Relaxed point defects in SnGe9 (P-1)

Each is one defect in a periodic cell, named by the atoms that it adds and removes. Nearby atoms may have rearranged, and its site needn't be the most stable one. Unless it was free, the lattice is the bulk crystal's, which may come from another functional.

One interstitial Sn atom (Ge54Sn7, charge +1, atomic moments summing to 0.6 μB), relaxed in r2SCAN:
61
Lattice="8.2324 -6.9642 0.0027 -2.3506 -3.979 9.7499 -2.3507 -9.9444 -9.7478" pbc="T T T"
Sn 4.236 -15.342 -9.172
Ge 5.407 -13.975 -7.263
Ge -0.492 -10.217 -6.402
Ge 1.807 -11.09 -6.227
Ge 1.818 -13.432 -5.48
Ge 4.136 -14.244 -5.192
Ge 4.132 -16.624 -4.578
Ge 2.984 -9.686 -4.591
Ge -1.792 -10.479 -4.323
Ge 5.289 -10.499 -4.295
Ge -1.722 -12.829 -3.573
Ge 5.333 -12.835 -3.537
Ge 0.581 -13.707 -3.371
Ge -0.596 -6.748 -3.352
Ge 6.537 -9.075 -2.737
Ge 0.602 -16.057 -2.63
Ge 1.594 -10.026 -2.607
Ge -0.661 -9.107 -2.622
Ge 2.902 -16.886 -2.484
Ge 2.985 -19.215 -1.797
Ge 1.777 -12.297 -1.747
Ge 0.583 -5.29 -1.746
Ge 2.919 -5.983 -1.452
Ge 4.1 -12.997 -1.432
Ge -2.93 -12.929 -1.442
Sn 2.706 -8.582 -0.748
Sn 4.107 -15.472 -0.639
Ge -0.463 -16.135 -0.432
Sn 5.408 -9.368 -0.417
Ge -1.658 -9.324 -0.372
Ge -1.837 -11.637 0.345
Ge 4.026 -4.508 0.303
Ge 5.194 -11.805 0.414
Sn 0.632 -12.458 0.604
Sn -0.538 -5.547 0.615
Ge 4.179 -7.041 1.003
Ge 0.657 -14.936 1.402
Ge -0.585 -8.02 1.422
Ge 6.669 -7.934 1.444
Ge 2.971 -15.655 1.705
Ge 1.726 -8.731 1.744
Ge 0.732 -1.747 1.75
Ge 0.648 -4.069 2.444
Ge 1.85 -11.057 2.471
Ge -2.882 -11.857 2.572
Ge 4.136 -11.911 2.614
Ge 2.966 -4.85 2.586
Ge 4.137 -14.249 3.341
Ge 2.953 -7.253 3.372
Ge 5.325 -8.122 3.542
Ge -1.783 -8.128 3.553
Ge 5.354 -10.498 4.237
Ge -1.724 -10.485 4.273
Ge 0.598 -11.287 4.552
Ge -0.559 -4.333 4.556
Ge -0.551 -6.713 5.176
Ge 1.746 -7.539 5.51
Ge 1.821 -9.886 6.191
Ge 4.14 -10.703 6.354
Ge -1.778 -6.947 7.263
Sn -0.606 -5.468 9.097

One interstitial Sn atom (Ge54Sn7, charge -1, atomic moments summing to 0.5 μB), loosely relaxed in r2SCAN:
61
Lattice="8.2324 -6.9642 0.0027 -2.3506 -3.979 9.7499 -2.3507 -9.9444 -9.7478" pbc="T T T"
Sn 4.184 -15.496 -9.129
Ge 5.41 -14.06 -7.317
Ge -0.54 -10.236 -6.4
Ge 1.791 -11.071 -6.215
Ge 1.851 -13.42 -5.495
Ge 4.176 -14.244 -5.23
Ge 2.997 -9.668 -4.552
Ge 4.149 -16.595 -4.51
Ge -1.754 -10.456 -4.262
Ge 5.321 -10.466 -4.281
Ge 5.388 -12.839 -3.63
Ge -1.69 -12.817 -3.525
Ge 0.59 -13.71 -3.413
Ge -0.556 -6.739 -3.318
Ge 0.601 -16.044 -2.577
Ge -0.576 -9.089 -2.557
Ge 6.5 -9.089 -2.587
Ge 1.732 -9.947 -2.463
Ge 2.911 -16.872 -2.412
Ge 1.769 -12.31 -1.836
Ge 3.018 -19.206 -1.69
Ge 0.529 -5.254 -1.658
Ge 4.096 -12.975 -1.588
Ge -2.885 -12.937 -1.38
Ge 2.826 -5.98 -1.275
Sn 4.138 -15.407 -0.603
Sn 2.909 -8.494 -0.591
Ge -0.476 -16.289 -0.362
Ge 5.388 -9.296 -0.381
Ge -1.638 -9.308 -0.329
Ge 5.067 -11.635 0.211
Ge 4.093 -4.679 0.343
Ge -1.762 -11.632 0.388
Sn 0.735 -12.491 0.557
Sn -0.643 -5.477 0.706
Ge 0.625 -14.981 1.384
Ge -0.578 -7.99 1.462
Ge 6.466 -8.031 1.453
Ge 2.962 -15.707 1.735
Ge 3.148 -12.345 1.736
Ge 1.769 -8.549 1.766
Ge 0.577 -1.722 1.765
Ge 3.049 -4.749 2.533
Ge 0.759 -4.038 2.48
Ge -2.862 -11.876 2.592
Ge 2.292 -10.531 3.046
Sn 5.729 -11.855 3.176
Ge 4.19 -14.257 3.341
Ge 2.936 -7.033 3.325
Ge -1.723 -8.199 3.63
Ge 5.204 -7.901 3.566
Ge -1.671 -10.542 4.311
Ge 4.341 -10.024 4.281
Ge -0.382 -4.405 4.62
Ge 0.638 -11.254 4.677
Ge -0.433 -6.772 5.259
Ge 1.844 -7.562 5.526
Ge 1.726 -9.874 6.422
Ge 4.033 -10.675 6.589
Ge -1.771 -6.929 7.316
Sn -0.594 -5.482 9.175

One interstitial Sn atom (Ge54Sn7, charge -3, atomic moments summing to 0.5 μB), loosely relaxed in r2SCAN:
61
Lattice="8.2324 -6.9642 0.0027 -2.3506 -3.979 9.7499 -2.3507 -9.9444 -9.7478" pbc="T T T"
Sn 4.267 -15.232 -9.399
Ge 5.361 -13.965 -7.323
Ge -0.541 -10.227 -6.47
Ge 1.756 -11.1 -6.199
Ge 1.895 -13.445 -5.442
Ge 4.272 -14.064 -5.116
Ge 4.373 -16.435 -4.652
Ge 2.907 -9.691 -4.479
Ge -1.642 -10.436 -4.276
Ge 5.242 -10.467 -4.205
Ge -1.716 -12.823 -3.598
Ge 2.488 -17.334 -3.394
Ge 0.602 -13.659 -3.352
Ge 5.363 -12.752 -3.398
Ge -0.584 -6.725 -3.266
Ge 0.578 -16.014 -2.605
Ge -0.587 -9.084 -2.505
Ge 6.322 -9.225 -2.396
Ge 1.725 -9.895 -2.333
Ge 3.039 -19.189 -1.949
Ge 1.783 -12.247 -1.692
Ge 0.584 -5.314 -1.615
Ge -2.901 -12.919 -1.461
Ge 4.075 -13.047 -1.317
Ge 2.915 -6.007 -1.324
Sn 3.793 -15.677 -0.923
Ge -0.457 -16.205 -0.358
Ge -1.894 -9.266 -0.394
Sn 2.89 -8.46 -0.446
Ge 5.306 -9.376 -0.193
Ge -1.864 -11.592 0.337
Ge 4.098 -4.615 0.322
Ge 5.141 -11.721 0.478
Sn 0.591 -12.436 0.65
Sn -0.603 -5.516 0.734
Ge 6.695 -7.793 1.073
Ge 0.648 -14.931 1.44
Ge -0.722 -8.059 1.378
Ge 2.987 -15.638 1.632
Ge 0.599 -1.779 1.717
Ge 1.629 -8.683 1.836
Ge 1.814 -11.027 2.54
Ge 0.84 -4.144 2.506
Ge -2.917 -11.842 2.569
Ge 4.087 -11.99 2.681
Ge 3.816 -5.303 2.673
Ge 5.58 -7.035 3.021
Ge 1.794 -6.598 3.23
Ge 4.052 -14.311 3.371
Ge -1.851 -8.12 3.579
Sn 3.87 -8.574 4.09
Ge -1.774 -10.478 4.313
Ge 5.244 -10.753 4.436
Ge -0.602 -4.329 4.523
Ge 0.554 -11.286 4.628
Ge -0.783 -6.68 5.309
Ge 1.505 -7.457 5.617
Ge 1.773 -9.887 6.29
Ge 4.055 -10.925 6.574
Ge -1.933 -6.968 7.428
Sn -0.586 -5.455 9.133

One interstitial Ge atom (Ge55Sn6, charge +2), relaxed in r2SCAN:
61
Lattice="8.2324 -6.9642 0.0027 -2.3506 -3.979 9.7499 -2.3507 -9.9444 -9.7478" pbc="T T T"
Sn 4.235 -15.354 -9.145
Ge 5.38 -13.941 -7.25
Ge -0.546 -10.18 -6.394
Ge 1.758 -11.064 -6.228
Ge 1.803 -13.402 -5.458
Ge 4.121 -14.21 -5.176
Ge 2.962 -9.654 -4.601
Ge 4.135 -16.584 -4.538
Ge -1.787 -10.444 -4.287
Ge 5.279 -10.446 -4.272
Ge -1.737 -12.793 -3.545
Ge 5.323 -12.795 -3.536
Ge 0.562 -13.669 -3.351
Ge -0.606 -6.706 -3.342
Ge 0.591 -16.014 -2.592
Ge 1.608 -9.984 -2.591
Ge -0.651 -9.055 -2.594
Ge 6.441 -9.061 -2.586
Ge 2.891 -16.835 -2.444
Ge 2.968 -19.174 -1.773
Ge 1.766 -12.254 -1.738
Ge 0.571 -5.266 -1.725
Ge -2.947 -12.898 -1.419
Ge 4.1 -12.907 -1.421
Ge 2.906 -5.969 -1.442
Sn 2.795 -8.578 -0.733
Sn 4.104 -15.389 -0.609
Ge -0.482 -16.129 -0.397
Ge -1.673 -9.285 -0.359
Ge 5.378 -9.314 -0.368
Ge 4.02 -4.525 0.315
Ge -1.862 -11.597 0.361
Ge 5.182 -11.623 0.38
Sn 0.605 -12.421 0.604
Sn -0.584 -5.485 0.612
Ge 4.155 -7.047 1.1
Ge 0.629 -14.899 1.415
Ge -0.609 -7.963 1.418
Ge 6.6 -7.996 1.44
Ge 2.941 -15.612 1.729
Ge 1.708 -8.678 1.749
Ge 0.702 -1.729 1.742
Ge 1.822 -11.007 2.463
Ge 0.62 -4.055 2.456
Ge -2.908 -11.819 2.583
Ge 4.122 -11.836 2.59
Ge 2.944 -4.825 2.626
Ge 4.133 -14.182 3.344
Ge 2.897 -7.231 3.454
Ge -1.796 -8.087 3.557
Ge 5.302 -8.108 3.609
Ge 5.319 -10.49 4.277
Ge -1.748 -10.442 4.281
Ge 0.572 -11.248 4.548
Ge -0.576 -4.288 4.577
Ge -0.614 -6.669 5.21
Ge 1.694 -7.491 5.583
Ge 1.802 -9.865 6.196
Ge 4.111 -10.696 6.417
Ge -1.844 -6.916 7.311
Sn -0.619 -5.44 9.106

One interstitial Ge atom (Ge55Sn6, charge -2), loosely relaxed in r2SCAN:
61
Lattice="8.2324 -6.9642 0.0027 -2.3506 -3.979 9.7499 -2.3507 -9.9444 -9.7478" pbc="T T T"
Sn 4.166 -15.421 -9.1
Ge 5.349 -13.896 -7.309
Ge -0.571 -10.268 -6.436
Ge 1.748 -11.091 -6.209
Ge 1.805 -13.439 -5.432
Ge 4.157 -14.224 -5.183
Ge 3.019 -9.717 -4.556
Ge 4.177 -16.588 -4.506
Ge -1.742 -10.477 -4.308
Ge 5.348 -10.446 -4.226
Ge -1.694 -12.824 -3.51
Ge 5.357 -12.81 -3.528
Ge 0.619 -13.706 -3.278
Ge -0.572 -6.724 -3.316
Ge -0.566 -9.094 -2.646
Ge 0.677 -16.072 -2.546
Ge 1.752 -9.91 -2.452
Ge 2.976 -16.85 -2.386
Ge 6.435 -9.107 -2.448
Ge 2.997 -19.2 -1.694
Ge 1.796 -12.226 -1.687
Ge 0.649 -5.289 -1.715
Ge -2.916 -12.945 -1.382
Ge 4.13 -12.931 -1.394
Ge 2.981 -5.997 -1.394
Sn 2.924 -8.458 -0.582
Sn 4.059 -15.402 -0.498
Ge -1.687 -9.296 -0.452
Ge -0.5 -16.277 -0.368
Ge 5.372 -9.271 -0.264
Ge -1.845 -11.596 0.375
Ge 5.21 -11.598 0.385
Ge 4.033 -4.665 0.391
Sn 0.598 -12.473 0.647
Sn -0.558 -5.492 0.627
Ge -0.527 -8.019 1.327
Ge 0.557 -14.983 1.388
Ge 6.511 -7.958 1.47
Ge 0.595 -1.746 1.698
Ge 1.825 -8.662 1.796
Ge 2.914 -15.43 1.919
Ge 1.838 -11.019 2.479
Ge 0.653 -4.055 2.482
Ge -2.944 -11.874 2.593
Ge 4.168 -11.743 2.618
Ge -2.566 -8.855 2.579
Ge 2.968 -4.871 2.621
Ge 2.985 -7.197 3.454
Ge 5.294 -7.993 3.596
Ge 4.602 -13.883 3.73
Ge -0.198 -8.284 4.005
Ge -1.656 -10.58 4.318
Ge 5.315 -10.321 4.299
Ge -0.619 -4.191 4.574
Ge 0.706 -11.297 4.652
Ge -1.489 -6.427 4.948
Ge 1.698 -7.449 5.588
Ge 1.935 -9.822 6.275
Ge 4.185 -10.752 6.474
Ge -1.855 -6.935 7.304
Sn -0.592 -5.512 9.087

One interstitial Ge atom (Ge55Sn6, charge -4), relaxed in r2SCAN:
61
Lattice="8.2324 -6.9642 0.0027 -2.3506 -3.979 9.7499 -2.3507 -9.9444 -9.7478" pbc="T T T"
Sn 4.186 -15.449 -9.303
Ge 5.214 -14.15 -7.303
Ge -0.532 -10.197 -6.341
Ge 1.796 -11.038 -6.084
Ge 1.807 -13.411 -5.387
Ge 4.103 -14.291 -5.118
Ge 3.113 -9.525 -4.576
Ge 4.099 -16.624 -4.449
Ge -1.748 -10.385 -4.195
Ge 5.234 -10.803 -4.039
Ge -1.622 -12.689 -3.37
Ge 5.233 -13.091 -3.278
Ge 0.648 -13.629 -3.209
Ge -0.666 -6.816 -3.228
Ge 6.407 -9.125 -2.653
Ge 0.631 -16.01 -2.523
Ge 1.805 -9.936 -2.469
Ge -0.524 -9.12 -2.449
Ge 2.896 -16.979 -2.333
Ge 0.711 -5.212 -1.893
Ge 1.792 -12.197 -1.567
Ge 3.009 -5.911 -1.476
Ge -3.07 -12.816 -1.373
Ge 4.042 -13.036 -1.188
Sn 2.904 -8.406 -0.611
Sn 4.06 -15.517 -0.439
Ge 5.406 -9.184 -0.396
Ge -0.471 -16.197 -0.302
Ge -1.67 -9.305 -0.256
Ge 5.389 -11.519 0.196
Ge 4.074 -4.622 0.346
Sn -0.381 -5.354 0.439
Ge -1.944 -11.634 0.454
Sn 0.525 -12.395 0.726
Ge 6.52 -7.924 1.409
Ge -0.573 -7.794 1.363
Ge 0.641 -14.905 1.516
Ge 0.623 -1.654 1.744
Ge 1.718 -8.576 1.76
Ge 2.925 -15.763 1.913
Ge 5.02 -11.915 2.514
Ge 0.693 -3.979 2.463
Ge 1.427 -10.824 2.627
Ge 3.004 -4.795 2.596
Ge -3.035 -11.843 2.668
Ge -1.955 -6.964 3.211
Ge 2.993 -7.149 3.339
Ge 2.885 -12.554 3.465
Ge 5.317 -8.005 3.545
Ge 4.382 -15.299 3.841
Ge 5.529 -10.316 4.268
Ge -2.223 -10.18 4.297
Ge 0.045 -11.06 4.651
Ge -0.389 -4.08 4.682
Ge -0.521 -6.468 5.164
Ge 3.626 -11.25 5.53
Ge 1.78 -7.39 5.48
Ge 1.701 -9.791 6.054
Ge -1.796 -6.824 7.24
Ge 5.138 -9.503 7.706
Sn -0.583 -5.389 9.125

One interstitial Ge atom (Ge55Sn6, charge +1, atomic moments summing to 0.6 μB), loosely relaxed in r2SCAN:
61
Lattice="8.2324 -6.9642 0.0027 -2.3506 -3.979 9.7499 -2.3507 -9.9444 -9.7478" pbc="T T T"
Sn 4.219 -15.349 -9.155
Ge 5.382 -13.948 -7.258
Ge -0.539 -10.185 -6.398
Ge 1.766 -11.06 -6.217
Ge 1.801 -13.403 -5.465
Ge 4.121 -14.212 -5.182
Ge 4.128 -16.593 -4.564
Ge 2.957 -9.654 -4.587
Ge -1.793 -10.443 -4.294
Ge 5.27 -10.447 -4.266
Ge -1.74 -12.797 -3.55
Ge 5.315 -12.795 -3.532
Ge 0.563 -13.672 -3.356
Ge -0.612 -6.705 -3.335
Ge 0.584 -16.018 -2.608
Ge 1.608 -9.974 -2.571
Ge -0.655 -9.06 -2.597
Ge 6.444 -9.067 -2.584
Ge 2.891 -16.833 -2.464
Ge 2.967 -19.169 -1.778
Ge 1.759 -12.255 -1.737
Ge 0.577 -5.265 -1.724
Ge -2.951 -12.899 -1.42
Ge 4.095 -12.911 -1.414
Ge 2.91 -5.969 -1.428
Sn 2.81 -8.572 -0.717
Sn 4.098 -15.394 -0.614
Ge -0.474 -16.113 -0.406
Ge -1.676 -9.281 -0.357
Ge 5.364 -9.322 -0.375
Ge 4.006 -4.494 0.321
Ge -1.857 -11.597 0.361
Ge 5.186 -11.634 0.39
Sn 0.614 -12.418 0.616
Sn -0.577 -5.488 0.62
Ge 4.167 -7.01 1.096
Ge 0.634 -14.896 1.422
Ge -0.6 -7.966 1.427
Ge 6.585 -7.99 1.393
Ge 2.948 -15.616 1.728
Ge 1.721 -8.685 1.748
Ge 0.68 -1.725 1.752
Ge 1.828 -11.01 2.483
Ge 0.62 -4.043 2.464
Ge 4.125 -11.85 2.601
Ge -2.904 -11.82 2.587
Ge 2.941 -4.819 2.61
Ge 4.127 -14.193 3.354
Ge 2.914 -7.217 3.426
Ge -1.797 -8.088 3.564
Ge 5.294 -8.112 3.573
Ge 5.318 -10.491 4.286
Ge -1.745 -10.445 4.289
Ge 0.577 -11.251 4.565
Ge -0.584 -4.301 4.581
Ge -0.601 -6.676 5.218
Ge 1.7 -7.506 5.558
Ge 1.803 -9.859 6.214
Ge 4.111 -10.702 6.418
Ge -1.837 -6.916 7.31
Sn -0.618 -5.442 9.116

One interstitial Ge atom (Ge55Sn6, charge -1, atomic moments summing to 0.6 μB), loosely relaxed in r2SCAN:
61
Lattice="8.2324 -6.9642 0.0027 -2.3506 -3.979 9.7499 -2.3507 -9.9444 -9.7478" pbc="T T T"
Sn 4.154 -15.393 -9.089
Ge 5.36 -13.905 -7.265
Ge -0.565 -10.287 -6.423
Ge 1.758 -11.089 -6.167
Ge 1.798 -13.437 -5.419
Ge 4.145 -14.223 -5.154
Ge 4.17 -16.591 -4.491
Ge 3.027 -9.717 -4.521
Ge -1.753 -10.49 -4.296
Ge 5.353 -10.454 -4.223
Ge -1.716 -12.841 -3.515
Ge 5.35 -12.809 -3.51
Ge 0.608 -13.688 -3.268
Ge -0.588 -6.729 -3.295
Ge -0.56 -9.104 -2.64
Ge 0.656 -16.041 -2.523
Ge 6.443 -9.067 -2.485
Ge 2.945 -16.839 -2.379
Ge 1.758 -9.904 -2.428
Ge 2.987 -19.18 -1.677
Ge 1.795 -12.221 -1.675
Ge 0.626 -5.267 -1.717
Ge -2.931 -12.947 -1.387
Ge 4.131 -12.908 -1.375
Ge 2.959 -5.948 -1.381
Sn 2.95 -8.421 -0.603
Sn 4.09 -15.385 -0.511
Ge -1.671 -9.327 -0.441
Ge -0.476 -16.241 -0.327
Ge 5.393 -9.248 -0.284
Ge -1.841 -11.628 0.378
Ge 5.2 -11.57 0.401
Ge 4.027 -4.631 0.406
Sn -0.57 -5.46 0.623
Sn 0.616 -12.452 0.664
Ge -0.475 -7.994 1.272
Ge 0.577 -14.941 1.446
Ge 6.509 -7.936 1.472
Ge 0.585 -1.747 1.7
Ge 1.878 -8.649 1.776
Ge 2.938 -15.466 1.888
Ge 1.838 -10.999 2.495
Ge -2.513 -8.943 2.509
Ge 0.647 -4.049 2.482
Ge -2.944 -11.908 2.592
Ge 4.158 -11.752 2.63
Ge 2.964 -4.856 2.625
Ge 2.98 -7.176 3.46
Ge 4.497 -13.988 3.609
Ge 5.291 -7.999 3.604
Ge -0.163 -8.467 3.87
Ge -1.674 -10.647 4.341
Ge 5.304 -10.335 4.309
Ge -0.636 -4.232 4.561
Ge 0.706 -11.3 4.669
Ge -1.344 -6.559 4.895
Ge 1.648 -7.367 5.577
Ge 1.883 -9.758 6.276
Ge 4.152 -10.696 6.475
Ge -1.854 -6.923 7.271
Sn -0.592 -5.506 9.089

One interstitial Ge atom (Ge55Sn6, charge -3, atomic moments summing to 0.6 μB), relaxed in r2SCAN:
61
Lattice="8.2324 -6.9642 0.0027 -2.3506 -3.979 9.7499 -2.3507 -9.9444 -9.7478" pbc="T T T"
Sn 4.168 -15.461 -9.306
Ge 5.196 -14.158 -7.309
Ge -0.552 -10.224 -6.344
Ge 1.78 -11.051 -6.108
Ge 1.804 -13.417 -5.392
Ge 4.101 -14.291 -5.116
Ge 3.062 -9.53 -4.603
Ge 4.101 -16.621 -4.439
Ge -1.753 -10.391 -4.19
Ge 5.26 -10.757 -4.05
Ge -1.623 -12.69 -3.362
Ge 5.208 -13.054 -3.282
Ge 0.648 -13.634 -3.216
Ge -0.696 -6.813 -3.184
Ge 6.428 -9.096 -2.64
Ge 0.632 -16.008 -2.517
Ge 1.792 -9.924 -2.463
Ge -0.539 -9.128 -2.44
Ge 2.891 -16.984 -2.329
Ge 0.694 -5.196 -1.888
Ge 1.793 -12.199 -1.582
Ge 2.987 -5.912 -1.478
Ge -3.075 -12.821 -1.37
Ge 4.036 -13.038 -1.184
Sn 2.905 -8.4 -0.615
Sn 4.064 -15.525 -0.442
Ge 5.4 -9.184 -0.394
Ge -0.457 -16.202 -0.294
Ge -1.667 -9.317 -0.244
Ge 5.374 -11.521 0.195
Ge 4.06 -4.626 0.346
Sn -0.391 -5.346 0.442
Ge -1.946 -11.645 0.457
Sn 0.525 -12.414 0.705
Ge 6.513 -7.932 1.413
Ge -0.558 -7.791 1.354
Ge 0.671 -14.912 1.524
Ge 0.615 -1.669 1.735
Ge 1.733 -8.561 1.751
Ge 2.962 -15.774 1.924
Ge 5.017 -11.922 2.519
Ge 0.69 -3.986 2.468
Ge 1.464 -10.829 2.561
Ge 2.999 -4.802 2.595
Ge -3.061 -11.885 2.652
Ge -1.915 -6.946 3.207
Ge 2.997 -7.15 3.346
Ge 2.888 -12.541 3.487
Ge 5.319 -8.002 3.553
Ge 4.45 -15.283 3.84
Ge -2.254 -10.292 4.331
Ge 5.527 -10.313 4.26
Ge 0.094 -11.009 4.577
Ge -0.393 -4.067 4.688
Ge -0.515 -6.45 5.18
Ge 1.779 -7.377 5.482
Ge 3.64 -11.216 5.554
Ge 1.694 -9.775 6.06
Ge -1.787 -6.813 7.248
Ge 5.136 -9.504 7.715
Sn -0.568 -5.385 9.136

Sn in place of one Ge atom (Ge53Sn7, charge -2), loosely relaxed in r2SCAN:
60
Lattice="8.2324 -6.9642 0.0027 -2.3506 -3.979 9.7499 -2.3507 -9.9444 -9.7478" pbc="T T T"
Sn 4.177 -15.393 -9.12
Ge 5.392 -13.979 -7.276
Ge -0.514 -10.192 -6.383
Ge 1.771 -11.08 -6.2
Ge 1.796 -13.453 -5.483
Ge 4.139 -14.241 -5.175
Ge 2.965 -9.662 -4.552
Ge 4.153 -16.628 -4.516
Ge 5.282 -10.472 -4.289
Ge -1.748 -10.44 -4.261
Ge -1.697 -12.808 -3.538
Ge 5.333 -12.83 -3.53
Ge 0.588 -13.69 -3.339
Ge -0.596 -6.706 -3.332
Ge 6.527 -9.065 -2.703
Ge 0.603 -16.045 -2.575
Ge -0.583 -9.066 -2.573
Ge 1.715 -9.916 -2.45
Ge 2.897 -16.893 -2.425
Ge 2.974 -19.24 -1.746
Ge 1.79 -12.26 -1.728
Ge 0.606 -5.254 -1.738
Ge 4.099 -12.986 -1.412
Ge -2.921 -12.902 -1.408
Ge 2.928 -5.927 -1.417
Sn 4.117 -15.47 -0.613
Sn 2.824 -8.409 -0.608
Ge -0.487 -16.254 -0.362
Sn 5.428 -9.29 -0.357
Ge -1.64 -9.279 -0.344
Ge 5.205 -11.748 0.397
Ge -1.816 -11.607 0.371
Ge 4.056 -4.654 0.365
Sn 0.635 -12.449 0.631
Sn -0.538 -5.506 0.636
Ge 0.625 -14.956 1.404
Ge -0.558 -7.995 1.437
Ge 6.577 -7.906 1.499
Ge 2.955 -15.632 1.737
Ge 1.762 -8.668 1.781
Ge 0.651 -1.683 1.755
Ge 1.847 -11.016 2.474
Ge 0.667 -4.03 2.454
Ge 4.133 -11.86 2.61
Ge -2.901 -11.823 2.582
Ge 2.963 -4.871 2.577
Ge 4.141 -14.207 3.346
Ge 3.011 -7.222 3.351
Ge -1.8 -8.087 3.557
Ge 5.307 -8.068 3.576
Ge 5.337 -10.451 4.241
Ge -1.742 -10.456 4.271
Ge 0.605 -11.24 4.583
Ge -0.558 -4.271 4.568
Ge -0.537 -6.675 5.167
Ge 1.781 -7.455 5.477
Ge 1.824 -9.821 6.209
Ge 4.114 -10.685 6.36
Ge -1.764 -6.896 7.277
Sn -0.582 -5.451 9.13

Sn in place of one Ge atom (Ge107Sn13, charge +2), relaxed in r2SCAN:
120
Lattice="-10.5831 -2.9802 -9.7505 -4.7047 9.9461 9.7467 1.1736 10.9415 -9.7515" pbc="T T T"
Ge -7.618 7.574 -16.121
Ge -10 3.677 -14.933
Ge -11.216 10.655 -14.913
Ge -8.847 7.448 -13.992
Ge -8.806 5.088 -13.278
Ge -9.977 12.074 -13.298
Ge -7.669 11.22 -13.046
Ge -7.653 8.847 -12.332
Ge -5.35 8.022 -12.189
Ge -5.293 5.688 -11.477
Ge -6.467 12.658 -11.46
Ge -11.196 11.956 -11.158
Ge -4.15 11.954 -11.167
Ge -10.024 4.98 -11.142
Sn -10.015 2.493 -10.351
Sn -11.185 9.47 -10.36
Sn -4.13 9.467 -10.361
Sn -12.359 16.424 -10.36
Ge -7.535 1.696 -10.132
Ge -8.728 8.629 -10.103
Ge -1.669 8.626 -10.097
Ge -9.9 15.59 -10.1
Ge -8.911 6.301 -9.387
Ge -10.085 13.261 -9.388
Sn -6.455 5.463 -9.128
Sn -7.629 12.425 -9.114
Ge -6.442 2.976 -8.328
Ge -7.62 9.933 -8.331
Ge -0.559 9.927 -8.322
Ge -11.21 2.308 -8.013
Ge -12.355 9.241 -8.014
Ge -5.298 9.243 -8.013
Ge -13.536 16.162 -8.016
Ge -11.242 -0.012 -7.298
Ge -12.287 6.905 -7.311
Ge -5.232 6.91 -7.3
Ge -13.472 13.837 -7.303
Ge -6.408 13.87 -7.291
Sn -8.8 -0.881 -7.166
Ge -9.984 6.083 -7.159
Ge -2.929 6.082 -7.157
Ge -11.159 13.038 -7.161
Ge -4.106 13.043 -7.157
Ge -9.979 3.723 -6.412
Ge -2.92 3.721 -6.413
Ge -11.148 10.679 -6.421
Ge -4.095 10.681 -6.416
Ge -7.657 2.893 -6.179
Ge -8.841 9.815 -6.192
Ge -1.788 9.817 -6.189
Ge -9.995 16.755 -6.185
Ge -1.74 7.449 -5.472
Ge -8.796 7.451 -5.473
Ge -9.961 14.399 -5.474
Ge -2.948 14.418 -5.457
Ge -7.56 0.568 -5.378
Ge -5.264 -0.284 -5.166
Ge -13.532 6.664 -5.207
Ge -6.464 6.681 -5.184
Ge -7.641 13.619 -5.18
Ge -7.628 11.232 -4.554
Ge -0.584 11.238 -4.55
Ge -6.449 4.301 -4.545
Ge -8.815 18.205 -4.55
Ge -11.189 3.499 -4.266
Ge -4.126 3.495 -4.265
Ge -12.363 10.455 -4.276
Ge -5.3 10.458 -4.267
Ge -6.487 17.419 -4.266
Ge -12.319 8.08 -3.581
Ge -5.249 8.094 -3.554
Ge -4.066 1.131 -3.533
Ge -6.455 15.053 -3.538
Ge -10.012 7.225 -3.33
Ge -2.948 7.224 -3.326
Ge -11.188 14.198 -3.337
Ge -4.15 14.195 -3.315
Ge -10.004 4.868 -2.579
Ge -2.944 4.865 -2.579
Ge -11.171 11.843 -2.607
Ge -4.127 11.832 -2.577
Ge -5.301 18.788 -2.579
Ge -7.701 4.044 -2.442
Ge -0.642 4.035 -2.439
Ge -8.872 11.002 -2.446
Ge -1.822 11.006 -2.439
Ge -2.998 17.962 -2.442
Ge -0.566 1.704 -1.72
Ge -8.787 8.662 -1.75
Ge -1.753 8.67 -1.732
Ge -2.933 15.628 -1.726
Ge -13.536 7.959 -1.451
Ge -6.474 7.971 -1.424
Ge -7.682 14.941 -1.406
Sn -6.481 5.487 -0.611
Sn -7.662 12.454 -0.614
Ge -4.024 4.646 -0.352
Ge -5.206 11.61 -0.352
Ge -12.369 9.298 0.232
Ge -4.223 2.315 0.356
Ge -5.394 9.285 0.358
Ge -6.562 16.242 0.36
Sn -1.775 1.468 0.609
Sn -9.943 8.44 0.598
Sn -2.936 8.454 0.61
Sn -4.108 15.386 0.617
Ge -9.967 5.958 1.419
Ge -2.939 5.976 1.418
Ge -4.096 12.905 1.422
Ge -7.648 5.263 1.742
Ge -8.827 12.231 1.736
Ge -8.763 9.897 2.448
Ge -6.46 9.067 2.592
Ge -6.453 6.707 3.339
Ge -4.147 5.842 3.564
Ge -5.318 12.8 3.56
Ge -5.277 10.435 4.281
Ge -2.934 7.26 5.197
Ge -4.109 14.216 5.197
Ge -6.471 10.21 6.437
